Relaxed structures from a DFT study of an O vacancy holding one H in amorphous In-Si oxide (In:Si = 5:1)

They can include metastable forms and reference structures, such as a clean host or a free molecule. Learned potentials proposed many of the starting structures, and made any amorphous part.

A periodic cell (HIn50O94Si10, charge +1), relaxed in r2SCAN:
155
Lattice="12.5959 0 0 0 12.5959 0 0 0 12.5959" pbc="T T T"
O 8.128 7.227 0.057
In 7.458 2.91 0.168
O 1.148 6.588 0.156
In 7.963 9.55 0.188
In 9.4 0.318 0.301
In 6.422 5.928 0.251
O 2.679 9.153 0.262
Si 12.565 1.589 0.454
O 4.601 7.042 0.556
O 9.988 9.169 0.611
O 10.979 1.587 0.792
O 0.037 10.03 0.801
O 2.683 4.063 0.862
O 9.028 4.172 0.888
In 10.169 6.91 0.861
In 4.639 9.3 1.044
O 4.776 11.5 1.239
O 6.129 4.061 1.346
O 11.716 4.732 1.432
In 1.147 8.288 1.521
O 2.209 12.011 1.685
O 8.129 1.628 1.754
O 0.793 1.847 1.834
In 1.128 5.087 1.812
In 4.323 3.242 1.875
Si 3.741 12.359 2.147
O 11.78 7.732 2.178
O 9.684 11.729 2.18
O 7.306 9.453 2.267
In 11.038 9.927 2.318
O 4.071 1.306 2.426
O 6.442 6.395 2.531
In 10.142 4.267 2.704
In 4.341 6.619 2.746
O 2.197 6.702 2.699
O 9.473 6.359 2.753
O 4.304 8.746 2.983
Si 7.83 2.043 3.283
Si 0.396 2.315 3.325
In 8.008 11.148 3.333
In 7.863 7.736 3.36
O 1.351 9.322 3.364
O 4.365 4.624 3.494
O 11.992 11.42 3.502
O 11.384 2.237 3.568
O 6.281 2.366 3.647
O 1.009 3.785 3.637
In 1.411 11.335 3.577
O 3.59 11.748 3.687
O 9.77 8.903 3.824
In 10.555 0.238 3.885
O 8.548 3.467 3.859
O 6.177 11.823 3.854
In 6.579 4.718 3.994
In 11.081 7.028 4.058
O 8.478 0.897 4.205
O 1.165 1.174 4.286
In 4.946 10.2 4.306
In 2.206 7.916 4.544
O 11.056 4.866 4.594
In 5.264 0.839 4.749
O 7.602 6.394 4.943
O 0.452 6.891 5.066
O 3.931 6.881 5.119
O 9.188 11.323 5.098
O 6.54 9.304 5.234
Si 2.082 0.919 5.61
In 0.436 4.767 5.579
O 3.537 1.637 5.673
In 10.063 3.236 5.733
In 3.715 4.758 5.654
O 3.349 9.563 5.717
O 2.027 11.864 5.723
O 10.593 0.983 5.858
O 5.746 4.169 5.855
In 9.99 9.607 5.864
O 10.631 7.546 6.089
O 12.091 9.932 6.233
In 8.523 0.285 6.449
O 6.408 1.03 6.504
O 4.568 11.698 6.487
In 8.752 6.768 6.571
Si 3.143 10.949 6.62
O 11.948 3.248 6.765
Si 6.928 9.55 6.791
O 1.428 1.463 6.963
O 9.415 4.861 6.965
In 12.569 7.693 7.042
In 4.15 7.852 7.026
O 8.301 8.716 6.975
O 8.691 2.384 7.099
In 11.978 1.105 7.332
O 7.304 11.053 7.291
In 6.633 2.995 7.351
H 1.786 3.958 7.395
O 2.103 7.793 7.516
O 0.2 5.698 7.691
O 5.761 8.94 7.785
Si 11.837 10.36 7.797
In 3.206 2.207 7.97
O 4.195 6.005 7.954
O 10.234 10.218 7.998
O 2.686 10.741 8.104
O 12.347 11.836 8.214
In 5.846 12.374 8.194
O 1.878 3.768 8.351
O 9.203 0.083 8.477
Si 8.946 4.9 8.532
O 4.845 3.38 8.598
O 7.363 4.583 8.623
O 12.533 9.137 8.605
In 12.073 3.895 8.794
In 2.164 5.963 8.812
O 9.168 6.49 8.794
O 4.132 0.731 9.146
O 6.932 1.624 9.155
O 11.488 1.795 9.259
In 9.091 1.91 9.391
O 9.928 3.962 9.424
In 1.935 9.325 9.368
In 5.475 5.435 9.54
In 8.922 10.969 9.506
O 1.621 0.882 9.743
O 6.186 11.258 9.912
O 3.829 8.588 10.113
In 5.871 9.095 10.059
In 12.372 0.019 10.24
O 1.43 7.447 10.208
O 0.536 4.818 10.323
Si 3.046 0.728 10.432
In 5.493 2.482 10.433
O 6.511 7.061 10.379
O 8.179 9.343 10.498
O 3.382 5.377 10.596
In 8.816 7.338 10.611
O 0.728 10.592 10.717
O 10.898 8.098 10.812
O 10.502 11.669 11.021
O 3.38 2.24 11.058
In 12.34 6.606 11.096
O 6.293 4.328 11.268
O 3.423 12.119 11.433
O 9.116 2.107 11.513
In 2.068 3.844 11.461
In 3.067 7.257 11.64
In 11.439 9.874 11.644
O 10.504 5.732 11.705
In 5.825 11.953 11.931
O 6.016 1.438 12.132
O 0.143 2.882 12.06
O 5.93 9.695 12.142
O 0.416 0.253 12.279
In 10.648 3.672 12.254
In 1.766 11.111 12.463
O 7.872 11.64 12.463

A periodic cell (HIn50O94Si10, charge +1), relaxed in HSE06:
155
Lattice="12.5959 0 0 0 12.5959 0 0 0 12.5959" pbc="T T T"
In 7.456 2.904 0.18
O 1.146 6.583 0.168
In 7.962 9.59 0.179
In 6.426 5.905 0.306
O 2.663 9.136 0.264
In 9.343 0.362 0.405
Si 12.572 1.56 0.464
O 4.607 7.03 0.544
O 9.969 9.2 0.622
O 10.985 1.559 0.793
In 10.149 6.986 0.794
O 0.03 10.012 0.796
O 2.67 4.067 0.863
O 9.015 4.142 0.912
In 4.62 9.297 0.998
O 4.774 11.489 1.222
O 6.107 4.035 1.324
O 11.749 4.595 1.519
In 1.141 8.283 1.528
O 2.216 11.955 1.689
O 8.092 1.625 1.785
In 1.125 5.073 1.826
O 0.783 1.812 1.852
In 4.303 3.254 1.877
Si 3.743 12.362 2.122
O 11.777 7.739 2.168
O 9.672 11.737 2.226
O 4.042 1.315 2.297
O 7.364 9.446 2.268
In 11.036 9.94 2.313
O 6.447 6.377 2.537
In 10.096 4.319 2.718
O 9.487 6.401 2.695
In 4.342 6.633 2.734
O 2.198 6.692 2.7
O 4.364 8.745 2.937
Si 7.805 2.04 3.319
Si 0.389 2.298 3.337
In 7.875 7.729 3.338
O 1.406 9.317 3.36
In 8.02 11.112 3.379
O 4.381 4.641 3.482
O 12.001 11.409 3.502
O 11.391 2.196 3.612
In 1.42 11.327 3.576
O 6.255 2.32 3.689
O 1.006 3.763 3.662
O 3.617 11.79 3.678
O 8.496 3.491 3.849
O 9.789 8.913 3.831
In 10.566 0.222 3.934
O 6.192 11.811 3.852
In 6.578 4.731 4.027
In 11.076 7.043 4.041
O 8.502 0.927 4.241
O 1.185 1.16 4.285
In 4.946 10.194 4.27
In 2.185 7.89 4.55
O 11.023 4.871 4.596
In 5.285 0.783 4.809
O 7.635 6.41 4.925
O 0.434 6.878 5.057
O 3.92 6.889 5.109
O 9.192 11.329 5.125
O 6.548 9.341 5.224
Si 2.102 0.91 5.604
In 0.414 4.76 5.572
In 3.7 4.756 5.617
O 3.553 1.631 5.67
O 3.375 9.57 5.69
O 2.045 11.857 5.713
In 10.068 3.232 5.752
O 10.601 0.969 5.902
O 5.737 4.189 5.864
In 9.998 9.606 5.862
O 10.63 7.549 6.078
O 12.106 9.909 6.22
In 8.531 0.3 6.475
O 6.418 1.035 6.545
O 4.567 11.719 6.501
In 8.757 6.783 6.569
Si 3.159 10.941 6.608
O 11.951 3.253 6.765
Si 6.917 9.569 6.785
O 1.448 1.457 6.954
O 9.397 4.876 6.952
In 12.564 7.672 7.041
In 4.138 7.854 7.009
O 8.288 8.724 6.968
O 8.684 2.4 7.089
In 12.011 1.106 7.339
O 7.289 11.063 7.302
In 6.639 3.015 7.358
H 1.778 3.954 7.385
O 2.094 7.781 7.494
O 0.205 5.685 7.681
O 5.731 8.963 7.753
Si 11.863 10.353 7.773
In 3.231 2.227 7.946
O 4.188 6.042 7.981
O 10.257 10.231 7.961
O 2.686 10.688 8.076
O 12.365 11.824 8.199
In 5.852 12.39 8.219
O 1.892 3.765 8.33
O 9.155 0.102 8.507
Si 8.95 4.904 8.521
O 4.854 3.398 8.589
O 7.367 4.609 8.619
O 12.521 9.12 8.595
In 12.073 3.877 8.797
In 2.165 5.953 8.804
O 9.201 6.487 8.8
O 4.111 0.749 9.125
O 6.932 1.669 9.172
O 11.499 1.781 9.249
In 9.08 1.92 9.425
O 9.928 3.949 9.391
In 1.925 9.304 9.363
In 5.482 5.479 9.53
In 9.037 10.97 9.505
O 1.612 0.879 9.757
O 6.057 11.275 9.934
In 5.811 9.15 10.039
O 6.522 7.157 10.219
O 1.409 7.421 10.195
O 3.794 8.6 10.155
In 12.389 12.593 10.235
O 0.539 4.785 10.315
Si 3.045 0.744 10.423
In 5.49 2.534 10.432
In 8.713 7.405 10.54
O 8.191 9.419 10.498
O 3.362 5.381 10.599
O 0.748 10.56 10.719
O 10.861 8.039 10.915
O 3.384 2.261 11.03
O 10.567 11.602 10.952
In 12.347 6.564 11.105
O 6.27 4.399 11.259
O 3.409 12.151 11.442
O 9.116 2.108 11.544
In 2.066 3.837 11.466
In 3.043 7.238 11.643
In 11.463 9.84 11.638
O 10.596 5.667 11.803
In 5.823 11.98 11.937
O 6.034 1.46 12.095
O 0.159 2.852 12.077
O 5.945 9.698 12.14
O 0.407 0.225 12.283
In 10.678 3.643 12.345
In 1.768 11.103 12.454
O 7.876 11.672 12.463
O 8.104 7.215 12.587

A periodic cell (HIn50O94Si10, charge +1), relaxed in r2SCAN:
155
Lattice="12.5959 0 0 0 12.5959 0 0 0 12.5959" pbc="T T T"
In 7.555 2.922 0.119
O 1.066 6.723 0.13
In 6.376 5.997 0.15
O 8.064 7.3 0.174
O 2.629 9.127 0.307
In 7.908 9.541 0.284
In 9.338 0.297 0.358
Si 12.529 1.444 0.527
O 4.538 7.009 0.586
O 9.974 9.17 0.616
O 2.604 4.096 0.74
O 9.2 4.117 0.77
O 0.016 10.008 0.872
O 11.035 1.182 1.014
In 10.112 6.967 1.037
In 4.601 9.253 1.019
O 6.201 4.099 1.282
O 4.759 11.537 1.272
O 11.696 4.88 1.437
In 4.342 3.337 1.613
In 1.124 8.286 1.642
O 8.127 1.621 1.741
In 1.117 5.088 1.797
O 2.137 11.865 1.798
O 0.808 1.789 1.87
Si 3.66 12.269 2.173
O 3.781 1.356 2.305
O 11.711 7.804 2.344
O 7.179 9.395 2.335
O 9.602 11.643 2.251
In 10.988 9.923 2.381
O 6.39 6.368 2.623
In 10.136 4.154 2.68
O 2.143 6.663 2.747
In 4.298 6.6 2.78
O 9.412 6.293 2.86
O 4.241 8.729 2.943
H 3.539 1.581 3.251
Si 7.757 2.002 3.265
Si 0.334 2.299 3.323
O 4.323 4.529 3.387
O 11.312 2.275 3.496
In 7.774 7.69 3.484
O 1.39 9.234 3.532
In 8.063 10.953 3.479
O 11.958 11.413 3.526
O 6.178 2.178 3.579
O 0.98 3.756 3.623
O 8.389 3.493 3.748
In 1.359 11.237 3.737
O 3.649 11.774 3.723
In 10.522 0.269 3.853
O 9.57 8.97 3.867
In 6.556 4.69 3.995
O 6.261 11.727 3.996
In 11.026 6.885 4.14
O 8.495 0.955 4.245
In 4.999 10.119 4.21
O 0.958 1.166 4.387
O 11.014 4.744 4.612
In 2.14 7.773 4.735
In 5.367 0.725 4.933
O 3.489 1.684 4.955
O 3.997 6.798 5.042
O 7.588 6.332 5.076
O 0.359 6.708 5.074
O 9.242 11.372 5.191
O 6.509 9.172 5.294
Si 2.154 0.988 5.497
In 3.67 4.597 5.527
In 0.567 4.653 5.65
O 2.044 11.928 5.74
In 10.094 3.26 5.831
O 5.687 4.059 5.817
O 3.561 9.705 5.766
O 10.652 1.039 5.865
In 10.011 9.617 5.896
O 10.615 7.553 6.12
O 12.126 9.966 6.14
In 8.576 0.327 6.484
O 6.509 1.077 6.599
O 4.463 12.064 6.637
In 8.733 6.777 6.69
Si 3.204 11.054 6.66
O 12.032 3.248 6.818
Si 6.922 9.534 6.834
O 1.674 1.607 6.905
In 4.247 7.846 6.904
In 12.562 7.62 7.049
O 2.129 7.67 7.022
O 8.334 8.763 7.045
O 9.555 4.906 7.11
O 8.725 2.429 7.184
O 7.187 11.072 7.234
In 12.13 1.137 7.272
In 6.607 3.033 7.415
Si 11.966 10.389 7.71
O 0.259 5.672 7.787
O 5.794 8.879 7.851
O 4.238 6.099 8.005
O 10.373 10.238 7.995
O 2.732 10.712 8.113
O 12.474 11.867 8.149
In 5.893 12.453 8.301
In 2.962 2.362 8.364
O 9.074 0.031 8.527
O 0.123 9.164 8.467
O 7.335 4.668 8.568
Si 8.942 4.913 8.63
O 4.765 3.431 8.659
In 2.251 5.882 8.69
In 12.09 3.9 8.862
O 9.112 6.511 8.908
O 1.687 3.769 9.107
O 6.917 1.705 9.217
O 11.503 1.761 9.205
O 4.186 0.824 9.32
In 9.106 1.866 9.446
In 1.98 9.382 9.457
In 9.071 10.882 9.534
O 9.859 3.962 9.581
In 5.455 5.445 9.59
O 1.686 0.857 9.734
O 1.445 7.361 10.021
O 6.075 11.257 9.962
In 5.856 9.097 10.103
In 12.395 0.025 10.222
O 3.795 8.623 10.216
In 5.435 2.478 10.498
O 8.129 9.341 10.499
Si 3.062 0.705 10.558
O 3.334 5.385 10.63
O 6.42 7.037 10.573
O 10.925 8.332 10.564
O 12.482 4.776 10.729
In 8.898 7.403 10.733
O 0.726 10.569 10.735
In 12.285 6.826 11.027
O 10.549 11.671 10.981
O 3.317 2.205 11.239
O 6.306 4.304 11.246
In 1.889 3.818 11.328
O 9.12 1.973 11.544
O 3.394 12.058 11.515
In 2.991 7.219 11.654
In 11.434 9.923 11.722
O 10.375 6.099 11.776
In 5.827 11.968 11.962
O 0.027 2.746 12.144
In 10.857 3.998 12.096
O 0.519 0.221 12.245
O 5.967 1.466 12.228
O 5.905 9.71 12.175
In 1.737 11.057 12.514
O 7.86 11.598 12.465

A periodic cell (HIn50O94Si10, charge +1), relaxed in HSE06:
155
Lattice="12.5959 0 0 0 12.5959 0 0 0 12.5959" pbc="T T T"
O 7.838 11.584 0.008
In 7.561 2.954 0.078
O 1.123 6.697 0.123
O 8.047 7.301 0.096
O 2.586 9.125 0.307
In 7.885 9.527 0.316
In 9.312 0.339 0.371
Si 12.546 1.491 0.488
O 4.55 7.025 0.583
O 9.958 9.186 0.623
O 9.292 4.046 0.728
O 10.992 1.402 0.796
O 2.704 4.061 0.79
O 12.594 9.987 0.873
In 4.541 9.279 0.971
In 10.055 7.038 1.102
O 6.219 4.203 1.154
O 4.746 11.533 1.261
O 11.79 4.801 1.522
In 1.11 8.249 1.636
O 8.084 1.65 1.711
In 4.461 3.316 1.681
In 1.205 5.02 1.838
O 2.126 11.836 1.798
O 0.772 1.73 1.879
O 9.674 11.704 2.246
Si 3.645 12.255 2.165
O 3.756 1.339 2.286
O 11.716 7.792 2.347
O 7.327 9.449 2.401
In 10.992 9.912 2.403
In 10.124 4.146 2.685
O 2.179 6.639 2.733
O 6.424 6.435 2.797
In 4.35 6.616 2.762
O 9.408 6.271 2.87
O 4.312 8.74 2.897
H 3.492 1.555 3.223
Si 7.711 2.02 3.233
Si 0.307 2.261 3.325
O 4.38 4.556 3.384
In 8.031 11.166 3.388
O 6.123 2.141 3.511
O 11.288 2.224 3.468
O 1.435 9.193 3.518
O 11.981 11.402 3.51
O 0.968 3.704 3.644
In 7.785 7.774 3.624
O 8.325 3.504 3.712
In 1.371 11.187 3.744
O 3.633 11.748 3.709
In 10.552 0.247 3.916
O 9.711 8.862 3.921
O 6.216 11.73 4.018
In 6.637 4.811 4.113
O 8.458 0.941 4.182
In 10.993 6.884 4.167
In 5.008 10.1 4.204
O 0.918 1.142 4.407
O 10.955 4.71 4.617
In 2.105 7.685 4.7
In 5.329 0.74 4.921
O 3.451 1.673 4.915
O 4.003 6.803 5.028
O 0.324 6.636 5.06
O 9.213 11.371 5.148
O 7.737 6.357 5.178
O 6.509 9.113 5.282
Si 2.135 0.972 5.489
In 3.673 4.605 5.469
In 0.618 4.615 5.668
O 2.042 11.914 5.732
O 5.681 4.071 5.815
O 3.641 9.75 5.794
O 10.627 1.051 5.887
In 10.1 3.302 5.896
In 10.02 9.638 5.888
O 12.093 10.077 6.098
O 10.669 7.573 6.191
In 8.549 0.339 6.451
O 6.51 1.072 6.553
Si 3.217 11.079 6.668
O 4.413 12.157 6.668
O 12.044 3.25 6.839
In 8.822 6.808 6.816
Si 6.904 9.501 6.821
O 1.669 1.594 6.9
O 2.106 7.7 6.897
In 4.21 7.854 6.881
O 8.345 8.791 7.043
In -0.001 7.579 7.061
O 8.698 2.446 7.157
O 9.629 4.928 7.22
O 7.106 11.052 7.185
In 12.123 1.139 7.273
In 6.576 3.011 7.394
Si 11.973 10.408 7.678
O 0.301 5.647 7.803
O 5.796 8.82 7.842
O 4.163 6.12 8.005
O 10.389 10.231 7.995
O 2.744 10.7 8.109
O 12.459 11.882 8.152
In 5.887 12.44 8.293
In 2.927 2.314 8.396
O 0.161 9.182 8.394
O 9.007 0.013 8.491
O 7.303 4.674 8.493
O 4.721 3.404 8.631
Si 8.904 4.882 8.687
In 2.235 5.824 8.735
In 12.082 3.875 8.889
O 9.039 6.477 9.018
O 6.864 1.688 9.153
O 11.493 1.753 9.199
O 1.675 3.733 9.156
O 4.177 0.788 9.322
In 9.046 1.836 9.434
In 5.431 5.411 9.506
In 1.966 9.417 9.473
In 9.09 10.872 9.507
O 9.77 3.901 9.636
O 1.684 0.829 9.738
O 1.462 7.372 9.991
O 6.084 11.257 9.976
In 5.835 9.104 10.108
In 12.384 0.018 10.213
O 3.764 8.695 10.263
In 5.43 2.449 10.477
O 8.149 9.337 10.483
Si 3.061 0.673 10.559
O 3.308 5.377 10.649
O 6.215 7.025 10.566
O 11.017 8.355 10.556
O 12.428 4.804 10.709
O 0.707 10.574 10.742
In 9.064 7.479 10.776
O 10.54 11.651 10.944
O 6.31 4.281 11.13
In 12.351 6.844 11.064
O 3.331 2.176 11.21
In 1.98 3.802 11.373
O 8.87 1.801 11.484
O 3.358 12.035 11.525
In 3.015 7.231 11.639
In 11.423 9.95 11.742
O 10.473 6.187 11.894
In 5.864 11.984 11.977
O 0.465 0.217 12.239
O 5.923 1.475 12.229
O 0.199 2.81 12.155
In 11.022 4.095 12.211
O 5.912 9.704 12.186
In 6.325 6.024 12.545
In 1.704 11.062 12.522

A periodic cell (HIn50O94Si10, charge +1), relaxed in r2SCAN:
155
Lattice="12.5959 0 0 0 12.5959 0 0 0 12.5959" pbc="T T T"
O 7.729 11.62 0.041
In 7.558 2.967 0.095
O 1.093 6.678 0.122
O 8.002 7.295 0.136
In 9.345 0.248 0.289
O 2.623 9.136 0.298
In 7.851 9.545 0.317
Si 12.47 1.439 0.554
O 2.611 4.007 0.589
O 4.558 7.009 0.618
O 9.922 9.185 0.606
O 9.244 4.098 0.767
O 12.566 10.026 0.829
In 10.03 7.017 1.035
O 6.127 4.179 1.133
In 4.554 9.251 1.119
O 11.004 1.148 1.166
In 4.396 3.041 1.275
O 4.707 11.446 1.281
O 11.802 4.803 1.379
In 1.077 8.292 1.544
O 8.125 1.682 1.708
In 1.213 5.074 1.694
O 2.152 11.995 1.72
O 0.833 1.866 1.817
O 9.616 11.624 2.211
Si 3.688 12.35 2.163
O 4.078 1.304 2.333
O 11.716 7.773 2.264
O 7.25 9.377 2.421
In 10.995 9.925 2.375
In 10.27 4.22 2.651
O 2.197 6.682 2.654
In 4.33 6.501 2.756
O 6.372 6.269 2.877
O 9.432 6.277 2.855
O 4.083 4.354 3.089
O 4.257 8.691 3.075
Si 7.881 2.062 3.243
Si 0.506 2.357 3.318
H 3.205 4.114 3.435
O 1.315 9.32 3.384
In 7.984 11.133 3.397
O 11.954 11.451 3.521
In 10.603 0.398 3.629
O 11.488 2.376 3.555
O 1.173 3.809 3.625
In 7.807 7.683 3.564
In 1.371 11.334 3.636
O 6.358 2.444 3.651
O 3.556 11.771 3.712
O 8.655 3.455 3.83
O 9.738 8.847 3.89
O 6.148 11.842 3.864
O 8.519 0.867 4.111
In 11.085 6.987 4.133
In 6.734 4.671 4.169
O 1.183 1.186 4.303
In 4.937 10.223 4.332
In 2.255 7.901 4.483
O 11.134 4.861 4.618
In 5.276 0.917 4.69
O 7.776 6.295 5.149
O 3.913 6.742 5.101
O 0.524 6.852 5.085
O 9.015 11.259 5.209
O 6.416 9.231 5.38
Si 2.137 0.946 5.619
O 3.571 1.652 5.594
In 0.538 4.731 5.649
O 10.611 1.012 5.73
O 3.314 9.549 5.719
In 10.104 3.297 5.761
O 5.682 4.083 5.84
O 2.031 11.888 5.77
In 10 9.617 5.881
In 3.714 4.752 6.043
O 10.713 7.562 6.164
O 12.097 10.009 6.183
In 8.557 0.338 6.39
O 6.427 0.967 6.478
O 4.581 11.63 6.506
Si 3.132 10.938 6.643
O 11.999 3.239 6.768
In 8.901 6.741 6.773
In 4.191 7.867 6.947
Si 6.917 9.473 6.911
O 1.447 1.518 6.956
O 8.673 2.426 7.034
In 0.071 7.687 7.031
O 8.321 8.682 7.003
O 9.673 4.85 7.221
In 11.956 1.094 7.262
In 6.592 2.915 7.362
O 2.183 7.75 7.513
O 7.276 10.945 7.509
O 0.266 5.68 7.729
Si 11.88 10.384 7.759
O 4.239 5.975 7.865
O 5.779 8.801 7.908
O 10.286 10.189 7.999
O 2.693 10.721 8.129
In 2.925 2.353 8.2
O 12.353 11.866 8.208
In 5.78 12.349 8.205
O 9.207 0.074 8.41
O 7.315 4.61 8.467
O 0.03 9.162 8.519
O 4.761 3.371 8.576
Si 8.906 4.855 8.676
In 12.077 3.903 8.794
In 2.213 5.922 8.757
O 9.05 6.455 8.972
O 6.901 1.595 9.147
O 1.687 3.759 9.063
O 4.085 0.775 9.159
O 11.442 1.799 9.193
In 9.094 1.827 9.448
In 1.94 9.32 9.411
In 8.86 10.908 9.37
In 5.457 5.378 9.486
O 9.756 3.91 9.684
O 1.605 0.88 9.769
O 6.034 11.295 9.998
O 1.403 7.36 10.131
In 5.81 9.105 10.147
In 12.329 0.052 10.24
O 3.772 8.6 10.201
In 5.447 2.413 10.421
Si 3.033 0.691 10.466
O 6.318 6.985 10.542
O 8.065 9.36 10.481
O 3.367 5.399 10.57
O 10.904 8.336 10.583
O 12.459 4.768 10.673
In 8.922 7.462 10.736
O 0.698 10.579 10.724
O 10.419 11.718 11.001
O 3.354 2.185 11.139
O 6.356 4.23 11.1
In 12.257 6.821 11.071
In 1.866 3.756 11.235
O 9.018 1.883 11.537
O 3.389 12.073 11.457
In 3.014 7.219 11.659
In 11.378 9.977 11.681
O 10.367 6.116 11.804
In 5.736 11.971 12.014
O 12.506 2.666 12.076
In 10.861 4.023 12.057
O 5.855 9.654 12.223
O 0.394 0.177 12.285
O 5.842 1.54 12.287
In 6.312 5.981 12.535
In 1.728 11.08 12.489

A periodic cell (HIn50O94Si10, charge +1), relaxed in HSE06:
155
Lattice="12.5959 0 0 0 12.5959 0 0 0 12.5959" pbc="T T T"
In 7.561 2.985 0.092
O 1.112 6.676 0.136
O 8.003 7.289 0.085
O 7.733 11.605 0.08
O 2.605 9.136 0.301
In 7.844 9.536 0.322
In 9.289 0.293 0.364
Si 12.49 1.462 0.499
O 2.646 3.994 0.59
O 4.553 7.007 0.611
O 9.917 9.204 0.613
O 9.311 4.037 0.753
O 12.563 10.019 0.83
O 10.985 1.252 0.99
O 6.136 4.207 1.079
In 10.01 7.073 1.07
In 4.53 9.258 1.087
In 4.428 3.048 1.287
O 4.712 11.441 1.255
O 11.857 4.773 1.442
In 1.075 8.285 1.553
O 8.093 1.705 1.73
In 1.266 5.049 1.715
O 2.166 11.983 1.707
O 0.812 1.83 1.806
Si 3.702 12.346 2.142
O 4.097 1.295 2.296
O 11.714 7.796 2.29
O 9.636 11.665 2.255
O 7.326 9.362 2.432
In 10.996 9.938 2.38
In 10.28 4.201 2.662
In 4.349 6.516 2.748
O 2.212 6.675 2.662
O 9.447 6.274 2.857
O 6.371 6.266 2.953
O 4.318 8.691 3.038
O 4.09 4.369 3.066
Si 7.878 2.085 3.268
Si 0.474 2.318 3.301
H 3.234 4.104 3.433
O 1.374 9.311 3.374
In 7.996 11.123 3.407
O 11.459 2.3 3.537
O 11.979 11.44 3.509
O 1.14 3.769 3.621
In 7.811 7.681 3.6
In 1.393 11.323 3.615
O 6.358 2.456 3.682
O 3.573 11.754 3.683
In 10.588 0.321 3.802
O 8.645 3.483 3.83
O 9.748 8.846 3.906
O 6.162 11.82 3.865
O 8.514 0.9 4.144
In 11.079 6.975 4.146
In 6.758 4.69 4.233
O 1.17 1.161 4.291
In 4.939 10.207 4.32
In 2.237 7.873 4.494
O 11.13 4.837 4.628
In 5.304 0.896 4.688
O 0.508 6.838 5.091
O 3.902 6.758 5.112
O 7.827 6.303 5.179
O 9.099 11.315 5.184
O 6.444 9.247 5.36
O 3.584 1.641 5.512
Si 2.159 0.943 5.582
In 0.552 4.712 5.654
O 3.33 9.545 5.705
O 2.05 11.888 5.748
O 10.611 1.038 5.808
In 10.098 3.319 5.803
O 5.66 4.106 5.858
In 9.993 9.62 5.881
In 3.694 4.764 6.042
O 10.714 7.562 6.173
O 12.078 10.024 6.156
In 8.541 0.356 6.415
O 6.423 0.958 6.481
O 4.583 11.626 6.513
Si 3.139 10.933 6.625
O 11.998 3.256 6.792
In 8.915 6.757 6.82
O 1.481 1.533 6.921
Si 6.909 9.475 6.902
O 8.635 2.45 7.009
In 0.064 7.667 7.039
In 4.166 7.867 6.956
O 8.32 8.692 6.997
In 12.003 1.123 7.282
O 9.663 4.868 7.257
In 6.557 2.907 7.359
O 2.167 7.739 7.501
O 7.264 10.945 7.489
O 0.259 5.678 7.739
Si 11.885 10.392 7.727
O 4.197 5.972 7.866
O 5.769 8.794 7.885
O 10.293 10.2 7.98
O 2.676 10.695 8.097
O 12.351 11.871 8.183
In 5.782 12.336 8.212
In 2.889 2.334 8.251
O 9.144 0.079 8.43
O 7.277 4.616 8.44
O 0.034 9.171 8.483
O 4.721 3.355 8.568
Si 8.861 4.839 8.691
In 12.062 3.903 8.815
In 2.186 5.92 8.76
O 8.998 6.435 9.02
O 4.08 0.747 9.142
O 6.862 1.602 9.125
O 1.66 3.755 9.082
O 11.447 1.796 9.2
In 1.929 9.33 9.406
In 8.921 10.901 9.391
In 9.047 1.818 9.47
In 5.423 5.363 9.46
O 1.611 0.849 9.73
O 9.687 3.873 9.686
O 6.01 11.287 10.012
O 1.405 7.373 10.127
In 5.797 9.11 10.148
In 12.33 0.03 10.218
O 3.752 8.638 10.217
Si 3.032 0.667 10.444
In 5.439 2.409 10.417
O 6.197 6.986 10.526
O 8.079 9.352 10.463
O 3.323 5.403 10.569
O 10.947 8.344 10.593
O 12.42 4.801 10.661
O 0.702 10.57 10.726
In 8.999 7.492 10.75
O 10.443 11.674 10.932
O 3.344 2.175 11.081
O 6.323 4.234 11.063
In 12.289 6.838 11.099
In 1.895 3.756 11.24
O 8.846 1.785 11.523
O 3.373 12.069 11.452
In 3.017 7.229 11.645
In 11.391 9.989 11.689
O 10.422 6.163 11.883
In 5.761 11.984 12.016
O 0.028 2.721 12.063
In 10.975 4.086 12.144
O 0.404 0.189 12.244
O 5.867 9.638 12.226
O 5.814 1.547 12.283
In 6.283 5.996 12.464
In 1.726 11.084 12.482
